Relaxed structures: amorphous SiO2/HfO2 with an oxide layer of 75% Ac and 25% Ti

Each slab has the added oxide between SiO2 below and HfO2 above. Learned potentials melted, quenched and relaxed it. DFT then relaxed only its middle, for up to 12 steps.

A slab (Ac6Hf24O109Si24Ti2), relaxed in r2SCAN:
165
Lattice="10.5 0 0 0 10.5 0 0 0 30" pbc="T T F"
O 1.498 8.148 5.346
O 9.318 9.075 5.448
O 4.139 8.991 5.475
O 6.758 9.815 5.715
O 3.448 6.298 5.766
Si 2.994 7.885 5.949
Si 0.307 8.926 6.137
O 0.81 10.486 6.24
Si 5.265 9.789 6.402
Si 8.231 9.89 6.374
O 5.073 0.924 6.576
O 8.931 0.849 6.765
O 4.364 3.748 6.806
O 0.397 2.699 7.018
Si 3.603 5.219 7.026
Si 0.012 1.104 7.128
Si 4.455 2.186 7.413
O 2.082 4.79 7.457
O 2.952 1.601 7.611
O 2.825 8.132 7.556
O 10.45 8.149 7.555
O 5.263 8.869 7.779
O 8.076 9.159 7.807
Si 1.056 3.74 8.127
O 4.382 6.175 8.134
O 8.307 6.559 8.226
Si 4.171 7.804 8.415
Si 9.045 8.014 8.385
O 0.596 0.721 8.627
O 5.297 2.321 8.812
Si 2.056 1.378 8.944
O 6.665 4.502 8.927
O 10.365 4.466 8.933
O 1.777 2.91 9.374
Si 7.418 5.888 9.423
Si 6.004 3.313 9.847
O 2.929 0.363 9.928
O 3.636 8.151 9.892
O 9.41 8.346 9.903
O 6.508 7.157 10.016
O 8.815 0.557 10.19
Si 9.905 4.57 10.508
O 7.187 2.533 10.589
O 8.48 5.38 10.581
Si 3.551 9.55 10.738
Si 9.095 9.605 10.862
O 9.707 3.009 11.016
O 4.955 3.787 10.95
O 5.184 9.569 11.104
Si 8.503 1.852 11.15
Si 6.27 8.25 11.261
O 0.42 5.255 11.575
O 7.674 9.13 11.552
O 10.438 9.808 11.736
O 2.563 9.39 12.007
O 2.842 2.794 12.313
Si 4.395 3.196 12.408
O 5.92 7.508 12.588
O 8.561 1.364 12.663
Si 1.095 9.189 12.752
O 0.793 7.617 12.853
Ac 0.8 1.956 12.958
O 5.3 2.024 13.001
Si 0.585 6.02 13.055
O 4.565 4.638 13.276
Ac 6.478 0.022 13.65
O 1.98 5.502 13.735
O 9.795 5.721 13.957
O 0.976 10.178 14.005
Ac 7.088 5.99 14.09
Si 3.441 5.114 14.361
O 7.37 8.532 14.867
O 0.615 3.018 15.095
O 4.483 9.42 15.077
O 3.216 3.739 15.203
O 4.113 6.356 15.171
O 7.69 3.96 15.341
O 6.997 1.079 15.792
Si 1.999 3.002 15.983
Ti 4.187 8.028 16.11
O 2.275 1.432 16.27
O 7.901 6.531 16.322
Si 7.534 8.119 16.429
Ti 7.293 2.697 16.548
Ac 9.875 4.98 16.503
Ac 10.384 0.518 16.816
Ac 4.518 0.72 16.92
O 2.71 8.5 16.994
O 5.937 8.308 17.085
O 9.089 2.744 17.24
O 5.611 2.964 17.223
O 8.785 8.895 17.155
O 1.732 3.832 17.313
O 0.362 7.245 18.84
O 0.394 9.79 18.831
O 0.37 1.901 18.937
O 3.761 1.956 18.928
O 4.064 9.826 18.926
O 7.313 1.916 18.972
O 7.394 4.418 19.009
O 0.077 4.512 19.026
O 7.417 7.21 19.031
O 3.949 7.254 18.983
O 3.858 4.441 19.13
Hf 2.162 8.332 19.127
O 7.325 9.712 19.146
Hf 2.094 3.217 19.302
Hf 5.582 3.209 19.314
Hf 9.094 8.403 19.286
Hf 9.05 3.08 19.401
Hf 5.698 8.364 19.369
Hf 0.399 0.528 20.532
Hf 3.832 0.562 20.549
Hf 0.338 5.843 20.52
Hf 3.891 5.85 20.538
Hf 7.393 5.781 20.538
Hf 7.307 0.572 20.564
O 2.108 6.932 20.64
O 5.546 1.702 20.737
O 9.12 1.628 20.797
O 2.092 1.695 20.781
O 5.65 6.932 20.816
O 9.149 6.934 20.766
O 2.13 9.618 20.833
O 2.013 4.416 20.949
O 9.215 9.62 20.943
O 5.651 4.431 20.988
O 9.054 4.383 21.039
O 5.571 9.656 21.021
O 0.361 0.293 22.661
O 3.846 0.285 22.656
O 7.366 0.287 22.661
O 0.362 5.542 22.656
O 3.862 5.538 22.659
O 7.344 5.541 22.661
O 3.855 3.009 22.843
O 7.351 3.015 22.849
O 0.361 8.265 22.848
O 0.356 3.019 22.859
O 3.859 8.261 22.85
O 7.362 8.265 22.858
Hf 2.109 4.132 23.14
Hf 5.601 4.134 23.144
Hf 9.103 4.13 23.141
Hf 2.11 9.383 23.142
Hf 5.609 9.376 23.14
Hf 9.113 9.384 23.148
Hf 0.357 1.546 24.245
Hf 3.853 1.545 24.237
Hf 7.354 1.548 24.239
Hf 0.361 6.798 24.239
Hf 3.858 6.795 24.243
Hf 7.357 6.794 24.245
O 2.105 0.254 24.617
O 5.603 0.254 24.604
O 9.111 0.256 24.619
O 2.11 5.505 24.611
O 5.603 5.503 24.622
O 9.106 5.505 24.608
O 2.11 2.697 24.668
O 5.601 2.695 24.668
O 9.099 2.695 24.667
O 2.108 7.947 24.669
O 5.607 7.944 24.67
O 9.113 7.945 24.671

A slab (Ac6Hf24O109Si24Ti2), relaxed in r2SCAN:
165
Lattice="10.5 0 0 0 10.5 0 0 0 30" pbc="T T F"
O 9.98 6.447 5.378
O 8.835 9.25 5.399
O 1.002 4.284 5.724
O 8.344 1.584 5.805
Si 9.176 7.733 6.016
O 3.7 4.014 6.141
O 8.813 4.104 6.119
O 4.013 0.08 6.179
O 2.123 1.965 6.245
Si 10.143 5.045 6.218
O 7.734 7.048 6.208
O 5.351 8.254 6.172
Si 8.335 0.041 6.327
O 6.27 3.27 6.39
Si 2.203 3.553 6.55
Si 7.845 2.907 6.641
O 1.362 9.98 6.603
O 6.756 10.362 6.667
Si 2.582 0.539 6.832
O 5.545 5.747 6.76
Si 5.262 9.753 6.796
Si 6.294 7.138 6.889
Si 5.084 4.227 6.958
O 10.095 8.07 7.313
O 9.394 0.018 7.582
Si 0.196 9.522 7.668
O 10.331 5.324 7.821
O 1.98 3.914 8.138
O 7.871 2.614 8.255
O 2.798 0.661 8.431
O 6.611 7.559 8.437
O 4.989 9.603 8.383
O 4.756 4.007 8.527
Si 0.583 4.335 8.867
O 10.26 2.956 9.04
O 0.914 9.46 9.117
Si 8.991 2.052 9.252
Si 5.845 8.674 9.39
Si 2.006 0.035 9.735
Si 5.605 4.21 9.919
O 7.171 4.76 9.895
O 6.897 9.559 10.105
O 9.034 0.951 10.293
O 0.882 4.907 10.319
O 4.765 7.924 10.361
O 5.648 2.745 10.553
O 1.736 1.312 10.713
O 4.801 5.322 10.782
O 9.232 6.132 11.052
O 1.147 7.343 11.108
O 2.521 9.659 11.137
Si 7.737 5.475 11.297
Si 0.316 5.961 11.407
Si 5.254 6.761 11.379
O 6.9 6.898 11.39
Ac 8.615 9.298 11.532
O 4.191 1.032 11.733
Si 2.65 0.791 12.031
Si 5.479 2.006 11.977
Si 1.629 8.512 12.141
O 6.817 1.14 12.293
O 7.448 4.548 12.534
O 0.347 9.289 12.651
O 0.44 5.573 12.917
O 4.84 6.903 12.896
O 5.223 2.948 13.234
O 2.608 8.048 13.296
O 2.141 0.89 13.49
O 8.44 10.278 13.637
O 2.855 5.456 13.84
Si 7.09 0.66 13.862
Si 3.604 6.898 13.959
Ti 6.76 3.835 14.349
Si 1.283 5.203 14.29
O 5.826 10.349 14.406
O 0.829 3.742 14.709
O 7.325 2.02 14.831
Ac 10.472 10.492 15.099
O 8.124 4.737 15.186
Ac 3.995 1.879 15.38
O 1.074 6.371 15.383
O 4.234 7.207 15.383
O 5.479 4.149 15.546
O 3.855 10.055 16.142
O 9.695 2.022 16.281
Ac 6.008 8.94 16.437
O 2.737 3.798 16.53
O 9.015 7.213 16.548
O 8.27 10.205 16.459
O 1.767 1.171 16.553
O 0.998 8.82 16.571
Hf 0.896 3.095 16.687
Ti 0.216 7.103 16.893
Hf 8.312 5.276 17.016
O 5.824 1.139 17.069
Hf 7.903 1.487 17.099
Ac 4.162 5.519 17.23
O 10.349 5.071 17.371
Hf 2.532 9.838 17.48
O 6.663 6.357 17.69
O 7.647 3.55 17.942
O 3.807 8.25 18.29
O 4.39 3.066 18.583
O 0.521 2.857 18.68
O 0.429 7.366 18.792
O 7.231 8.718 18.827
O 3.674 0.199 19.038
Hf 5.309 1.35 19.028
O 7.5 1.25 19.077
O 1.154 10.376 19.146
O 2.889 5.325 19.483
O 8.501 5.355 19.648
Hf 7.083 6.812 19.634
Ac 0.503 5.065 19.913
Hf 7.533 3.544 19.976
O 5.89 5.074 20
Hf 0.518 1.579 20.114
Hf 0.342 8.844 20.165
Hf 4.104 8.985 20.153
Hf 4.093 4.038 20.267
Hf 7.659 9.91 20.333
O 9.586 0.045 20.443
O 5.684 10.365 20.458
O 5.782 2.609 20.716
O 9.303 2.769 20.711
O 5.637 7.738 20.742
O 8.962 7.991 20.701
O 2.209 2.621 20.755
O 2.225 8.232 20.759
O 0.463 3.952 22.355
O 3.961 3.951 22.359
O 7.466 3.955 22.361
O 0.467 9.202 22.368
O 3.976 9.205 22.366
O 7.472 9.206 22.371
O 0.468 1.428 22.55
O 3.967 1.429 22.556
O 7.468 1.432 22.562
O 0.468 6.681 22.554
O 3.967 6.681 22.553
O 7.467 6.682 22.561
Hf 2.216 2.546 22.84
Hf 5.716 2.547 22.847
Hf 9.219 2.547 22.843
Hf 2.218 7.797 22.849
Hf 5.719 7.798 22.853
Hf 9.219 7.801 22.854
Hf 0.465 5.21 23.938
Hf 3.964 5.211 23.94
Hf 7.466 5.212 23.945
Hf 0.47 10.465 23.946
Hf 3.969 10.463 23.948
Hf 7.469 10.464 23.952
O 2.214 3.922 24.309
O 5.715 3.921 24.314
O 9.216 3.923 24.312
O 2.221 9.172 24.317
O 5.719 9.175 24.322
O 9.219 9.174 24.326
O 2.216 1.115 24.371
O 5.716 1.114 24.376
O 9.223 1.115 24.373
O 2.216 6.361 24.369
O 5.713 6.361 24.376
O 9.218 6.362 24.373

A slab (Ac6Hf24O109Si24Ti2), relaxed in r2SCAN:
165
Lattice="10.5 0 0 0 10.5 0 0 0 29" pbc="T T F"
O 6.786 10.088 5.02
O 1.712 0.873 5.148
O 9.535 0.22 5.225
O 4.285 0.281 5.213
O 4.627 8.132 5.279
O 4.343 5.45 5.527
O 7.779 2.079 5.579
O 3.583 2.873 5.572
O 2.183 6.984 5.595
Si 5.308 9.598 5.63
Si 8.001 0.454 5.758
Si 3.167 1.306 5.781
O 9.868 6.897 5.904
Si 0.483 0.132 5.96
Si 3.774 6.914 5.991
O 8.024 4.979 6.171
O 0.832 9.074 6.233
Si 4.42 4.039 6.354
Si 0.841 7.464 6.382
Si 7.532 3.424 6.503
O 5.934 3.531 6.561
Si 8.569 6.41 6.793
O 7.524 7.674 7.035
O 5.565 9.463 7.227
O 7.997 10.326 7.287
O 0.487 0.898 7.407
O 3.092 1.121 7.386
O 3.866 6.94 7.635
Si 7.041 9.083 7.789
O 8.294 2.97 7.854
O 3.903 4.361 7.869
O 1.005 6.893 7.906
O 9.058 6.115 8.304
Si 1.804 0.98 8.351
Si 3.947 5.738 8.742
Si 10.496 6.254 8.991
O 1.542 2.339 9.218
O 2.192 10.255 9.348
Si 8.039 2.617 9.425
O 6.987 9.16 9.392
O 0.433 4.79 9.515
O 5.397 5.718 9.488
O 7.171 1.285 9.726
O 2.905 6.056 9.94
O 7.256 3.893 9.998
O 4.798 0.006 10.053
O 9.531 2.568 10.085
Si 0.5 3.259 10.056
O 10.348 7.396 10.146
Si 6.428 10.429 10.305
Si 3.316 10.063 10.534
Si 6.274 4.982 10.632
O 3.321 8.487 10.996
O 7.186 6.138 11.334
Si 3.016 6.934 11.32
O 1.123 3.317 11.566
O 2.808 0.525 11.743
Si 0.029 7.303 11.725
O 5.426 4.264 11.795
O 6.71 10.185 11.847
O 1.536 6.791 12.032
O 9.66 6.046 12.297
Ti 2.149 2.046 12.531
O 3.868 6.216 12.458
O 10.286 8.62 12.601
Si 8.044 6.088 12.683
O 3.288 3.238 13.311
Ti 4.675 4.759 13.412
O 7.964 4.633 13.477
O 7.833 7.332 13.666
O 1.027 1.918 13.869
Ac 1.255 4.85 13.881
O 8.034 1.876 13.983
Ac 6.866 9.863 14.102
Si 0.013 8.73 14.237
O 5.767 3.292 14.321
Si 7.393 3.304 14.362
O 5.665 5.946 14.465
O 1.528 9.314 14.468
O 4.148 10.384 14.64
O 9.385 9.729 14.819
O 3.339 5.156 14.998
O 0.011 7.251 14.985
Si 2.889 9.655 15.339
Ac 9.875 1.602 15.635
O 7.991 3.715 15.829
Ac 8.223 6.123 15.831
Ac 4.224 2.107 15.869
O 0.715 3.877 15.989
Hf 4.568 6.36 16.045
O 3.322 8.163 15.963
O 6.397 0.747 16.272
O 2.307 0.356 16.373
O 6.275 7.568 16.55
O 5.373 4.818 17.084
Ac 1.092 7.713 17.375
O 10.148 5.714 17.733
Hf 1.034 4.119 17.926
O 0.005 9.886 17.878
O 0.113 2.214 18.017
O 2.546 5.642 17.951
O 2.658 2.533 18.075
O 7.982 9.412 18.081
Hf 6.819 0.665 18.169
O 7.953 2.41 18.199
O 7.553 5.922 18.326
Hf 1.511 0.641 18.431
O 2.54 9.376 18.396
O 5.369 2.138 18.483
Hf 6.58 4.013 18.489
Hf 6.638 7.921 18.501
O 5.552 9.744 18.947
O 4.815 7.317 19.076
Hf 9.194 5.911 19.623
O 10.255 7.664 19.552
Hf 9.381 9.498 19.642
Hf 9.337 2.363 19.728
Hf 3.828 2.597 19.729
O 10.362 4.164 19.7
Hf 3.585 5.821 19.696
O 5.052 4.334 19.773
Hf 3.827 9.139 19.762
O 7.952 0.644 20.123
O 0.103 0.666 20.051
O 2.957 0.697 20.098
O 2.524 4.104 20.205
O 7.851 4.099 20.178
O 7.788 7.685 20.192
O 2.61 7.529 20.268
O 3.809 2.385 21.843
O 9.06 2.381 21.839
O 3.809 5.883 21.841
O 9.058 5.879 21.84
O 3.809 9.382 21.842
O 9.058 9.379 21.84
O 1.281 2.381 22.038
O 6.531 2.38 22.037
O 1.281 5.882 22.037
O 6.53 5.88 22.035
O 1.281 9.382 22.037
O 6.53 9.38 22.035
Hf 2.393 0.632 22.326
Hf 7.643 0.63 22.322
Hf 2.394 4.133 22.326
Hf 7.644 4.13 22.322
Hf 2.395 7.632 22.325
Hf 7.643 7.631 22.322
Hf 5.058 2.38 23.427
Hf 10.306 2.38 23.425
Hf 5.057 5.88 23.426
Hf 10.306 5.88 23.425
Hf 5.057 9.38 23.427
Hf 10.307 9.379 23.426
O 0.952 0.63 23.849
O 3.76 0.633 23.8
O 6.202 0.63 23.848
O 9.009 0.633 23.797
O 0.95 4.13 23.848
O 3.76 4.137 23.801
O 6.202 4.129 23.848
O 9.01 4.132 23.798
O 0.952 7.631 23.849
O 3.76 7.633 23.801
O 6.203 7.63 23.845
O 9.009 7.631 23.797

A slab (Ac6Hf24O109Si24Ti2), relaxed in r2SCAN:
165
Lattice="10.5 0 0 0 10.5 0 0 0 29" pbc="T T F"
O 10.209 9.089 5.033
O 7.659 10.104 5.023
O 9.969 1.146 5.12
O 5.818 1.536 5.138
O 5.078 9.391 5.098
O 4.571 6.675 5.214
O 2.568 8.235 5.233
O 1.618 2.688 5.383
Si 6.171 0 5.599
O 4.926 4.071 5.585
O 2.42 5.132 5.625
Si 9.177 10.267 5.553
Si 4.148 8.184 5.688
Si 1.2 8.951 5.747
O 7.561 3.459 5.773
O 1.77 10.483 5.759
Si 0.911 1.338 5.889
Si 6.017 2.934 5.977
Si 4.015 5.354 6.002
Si 1.333 4.062 6.218
O 10.188 4.301 6.225
Si 8.727 3.839 6.862
O 0.701 8.116 7.051
O 6.209 0.022 7.229
O 9.097 10.41 7.194
O 4.386 8.223 7.31
O 0.667 1.459 7.489
O 5.759 2.565 7.548
O 4.184 5.686 7.611
O 1.819 3.884 7.74
O 8.077 5.046 7.723
O 8.884 2.545 7.835
Si 9.695 1.157 8.079
Si 5.887 1.155 8.339
Si 4.749 7.035 8.37
O 4.235 0.879 8.632
O 6.361 6.863 8.581
Si 0.97 7.788 8.586
O 1.381 6.236 8.824
Si 7.32 5.618 9.011
Si 1.762 4.684 9.128
O 2.168 8.759 9.148
O 10.224 8.241 9.518
O 9.584 0.862 9.643
O 4.201 7.392 9.838
O 6.201 1.032 9.938
O 3.191 4.467 9.885
O 6.482 4.575 9.968
O 8.534 6.057 9.973
O 0.661 3.999 10.092
Si 4.526 0.836 10.21
Si 3.154 8.51 10.418
O 4.028 9.913 10.836
O 3.899 2.08 11.024
O 8.048 8.386 11.039
Si 9.716 8.557 11.023
Si 3.579 3.659 11.231
Si 9.677 0.894 11.268
Si 8.306 6.791 11.388
Si 6.409 4.529 11.606
O 10.283 9.919 11.64
Si 0.658 3.593 11.677
O 0.235 2.015 11.754
O 2.487 8.085 11.783
O 8.244 0.996 11.968
O 4.816 4.42 11.964
O 9.824 7.179 11.979
O 2.261 3.743 12.195
O 7.184 5.91 12.174
O 7.189 3.308 12.277
O 10.326 4.568 12.565
Si 7.234 1.781 13
O 5.751 1.201 13.215
Ac 4 9.589 13.564
Ac 2.074 6.343 13.743
O 4.209 7.372 13.907
O 8.003 2.022 14.402
Ac 8.75 4.688 14.475
O 1.728 8.916 14.66
O 6.334 4.771 14.837
O 0.665 4.952 15.306
O 5.674 9.345 15.365
Ac 5.122 2.991 15.532
O 8.418 6.917 15.529
O 3.356 5.026 15.559
Ac 5.544 6.738 15.852
O 3.393 0.153 16.395
Ti 1.919 9.183 16.382
Ac 8.838 1.192 16.637
O 8.69 3.557 16.581
Hf 1.868 4.378 16.71
O 3.289 7.98 16.692
Ti 5.195 10.18 16.824
O 3.02 2.728 16.925
O 6.252 1.123 17.049
Hf 9.105 7.427 17.243
O 0.872 0.087 17.33
O 0.634 8.143 17.414
O 8.191 9.302 17.392
O 6.049 3.626 17.72
O 9.754 5.664 17.929
O 0.645 2.615 18.027
Hf 2.361 1.268 18.111
O 7.248 6.319 18.107
Hf 8.079 4.388 18.238
O 1.837 5.666 18.225
O 4.5 6.066 18.158
O 5.631 9.182 18.331
Hf 2.95 7.306 18.563
O 8.114 2.325 18.864
O 2.726 9.496 18.866
O 4.242 1.193 19.131
Hf 6.059 2.345 19.237
Hf 0.548 9.414 19.334
Hf 7.847 9.415 19.346
O 9.416 8.117 19.413
O 9.445 0.269 19.47
Hf 5.792 6.228 19.606
Hf 0.326 5.66 19.676
Hf 10.175 2.355 19.765
O 9.324 4.234 19.908
Hf 4.568 9.718 19.921
O 1.375 0.867 20.023
O 6.577 0.438 20.119
O 6.528 4.276 20.075
O 1.411 7.557 20.081
O 4.234 7.696 20.084
O 1.35 4.069 20.22
O 6.857 7.847 20.227
O 0.224 2.444 21.772
O 5.474 2.446 21.776
O 0.229 5.947 21.774
O 5.477 5.945 21.775
O 0.227 9.449 21.775
O 5.477 9.447 21.776
O 2.752 2.446 21.974
O 8.003 2.445 21.971
O 2.756 5.944 21.972
O 8.005 5.945 21.969
O 2.755 9.446 21.972
O 8.004 9.446 21.979
Hf 1.641 0.695 22.257
Hf 6.892 0.695 22.261
Hf 1.642 4.195 22.259
Hf 6.891 4.195 22.258
Hf 1.643 7.695 22.258
Hf 6.893 7.695 22.26
Hf 4.227 2.445 23.363
Hf 9.478 2.444 23.359
Hf 4.229 5.944 23.362
Hf 9.478 5.944 23.36
Hf 4.229 9.445 23.361
Hf 9.481 9.444 23.363
O 0.277 0.696 23.732
O 5.525 0.697 23.734
O 0.274 4.195 23.729
O 5.524 4.194 23.732
O 0.276 7.696 23.73
O 5.526 7.693 23.732
O 3.084 0.696 23.785
O 8.335 0.697 23.787
O 3.082 4.196 23.787
O 8.333 4.195 23.782
O 3.085 7.696 23.784
O 8.335 7.692 23.786

A slab (Ac6Hf24O109Si24Ti2), relaxed in r2SCAN:
165
Lattice="10.5 0 0 0 10.5 0 0 0 30" pbc="T T F"
O 7.376 3.233 5.133
O 6.539 0.26 5.541
Si 7.037 1.801 5.918
O 9.09 5.178 6.033
O 6.461 5.6 6.087
Si 7.638 4.477 6.174
O 8.537 1.467 6.446
O 4.227 7.091 6.547
O 10.352 9.984 6.503
O 6.605 8.215 6.606
O 0.634 2.072 6.726
O 5.668 2.308 6.658
O 10.481 7.232 6.761
Si 6.073 9.755 6.758
Si 5.798 6.813 6.916
O 4.453 9.65 6.895
Si 9.944 0.983 7.033
O 2.06 8.692 7.028
O 3.15 3.108 7.123
O 0.946 4.693 7.135
Si 10.15 5.696 7.159
Si 0.469 8.68 7.279
Si 3.575 8.362 7.365
Si 1.544 3.213 7.464
O 7.687 3.846 7.672
Si 4.573 2.698 7.784
O 6.627 10.364 8.174
O 5.784 6.479 8.524
O 9.738 0.863 8.633
O 4.537 1.378 8.74
O 5.279 3.87 8.699
O 9.519 5.755 8.652
O 0.088 8.867 8.861
O 3.736 7.984 8.954
O 1.504 2.949 9.052
Si 6.876 3.673 9.057
Si 5.978 0.838 9.305
O 6.978 2.12 9.495
Si 10.471 10.279 9.597
Si 4.861 7.105 9.723
O 1.481 0.29 10.039
O 7.724 4.519 10.172
Si 9.18 5.322 10.153
Si 1.117 3.307 10.578
O 10.475 4.467 10.693
O 4.066 6.064 10.688
O 5.842 7.953 10.686
O 5.898 0.192 10.758
O 9 6.641 11.033
O 9.939 10.302 11.159
O 2.556 3.559 11.261
Si 0.869 0.591 11.534
O 0.468 2.171 11.564
O 4.214 1.515 12.199
Si 5.511 0.513 12.316
O 4.732 4.096 12.343
Si 4.2 5.681 12.267
Si 6.031 8.056 12.301
Si 3.492 2.95 12.476
Si 8.825 6.92 12.633
O 1.766 0.14 12.728
O 7.583 8.006 12.762
O 5.397 6.646 12.869
O 5.357 9.438 12.854
O 6.616 1.26 13.216
O 10.121 7.692 13.171
O 2.994 5.776 13.309
O 8.633 5.49 13.355
O 2.643 2.955 13.818
Ac 6.942 3.784 13.834
O 1.715 8.623 14.341
Si 1.893 10.249 14.321
Ac 0.396 4.119 14.408
O 8.865 2.744 14.674
Si 0.332 7.799 14.662
Ac 8.48 0.264 14.834
O 3.314 0.141 14.947
O 0.628 0.468 15.066
O 5.014 4.251 15.226
Ti 3.601 5.413 15.164
O 0.546 6.336 15.27
O 9.889 8.776 15.553
O 2.328 4.511 16.115
O 3.968 6.787 16.145
O 7.034 9.045 16.221
Ac 3.578 2.294 16.342
Ac 4.325 9.167 16.781
Hf 0.519 9.942 17.068
O 1.897 8.605 17.17
O 9 0.195 17.264
O 5.326 0.954 17.262
O 1.841 0.934 17.39
Ti 8.011 9.013 17.684
Ac 1.986 6.379 18.112
O 9.566 7.973 18.141
O 4.083 7.729 18.846
O 7.076 7.666 18.868
O 3.642 2.368 18.96
O 3.97 5.056 18.963
O 10.419 5.21 18.962
O 7.259 10.173 19.038
O 7.255 2.25 19.071
O 0.173 2.341 19.091
O 7.182 5.136 19.1
O 0.257 10.274 19.134
O 3.704 10.313 19.167
Hf 5.428 1.185 19.282
Hf 1.96 1.17 19.442
Hf 8.978 1.218 19.421
Hf 8.826 6.365 19.364
Hf 5.453 6.341 19.472
O 1.793 7.904 20.272
Hf 7.193 3.697 20.603
Hf 3.639 3.823 20.566
Hf 0.231 3.867 20.564
Hf 3.618 8.886 20.551
O 5.409 2.664 20.745
Hf 0.194 8.985 20.684
Hf 7.107 8.969 20.689
O 1.947 2.627 20.845
O 8.964 7.847 20.77
O 8.959 2.666 20.874
O 5.445 7.802 20.943
O 1.942 5.1 21
O 5.544 10.389 20.999
O 8.93 10.424 21.037
O 5.445 5.149 21.101
O 8.926 5.184 21.069
O 1.933 10.34 21.092
O 0.2 3.996 22.724
O 3.694 3.997 22.722
O 7.197 4.001 22.718
O 0.194 9.247 22.72
O 3.702 9.248 22.718
O 7.193 9.249 22.721
O 0.196 1.272 22.92
O 3.699 1.272 22.914
O 7.197 1.277 22.905
O 0.199 6.522 22.916
O 3.697 6.524 22.912
O 7.196 6.524 22.913
Hf 1.946 0.159 23.203
Hf 5.449 0.157 23.203
Hf 8.944 0.159 23.204
Hf 1.947 5.407 23.208
Hf 5.446 5.409 23.203
Hf 8.946 5.41 23.203
Hf 0.196 2.745 24.308
Hf 3.698 2.741 24.305
Hf 7.196 2.743 24.299
Hf 0.197 7.993 24.303
Hf 3.698 7.993 24.303
Hf 7.196 7.994 24.304
O 1.948 1.594 24.731
O 5.451 1.592 24.728
O 8.942 1.595 24.731
O 1.946 4.035 24.682
O 5.445 4.034 24.673
O 8.945 4.037 24.675
O 1.948 6.845 24.731
O 5.445 6.843 24.73
O 8.946 6.845 24.729
O 1.947 9.286 24.672
O 5.446 9.285 24.679
O 8.941 9.286 24.676
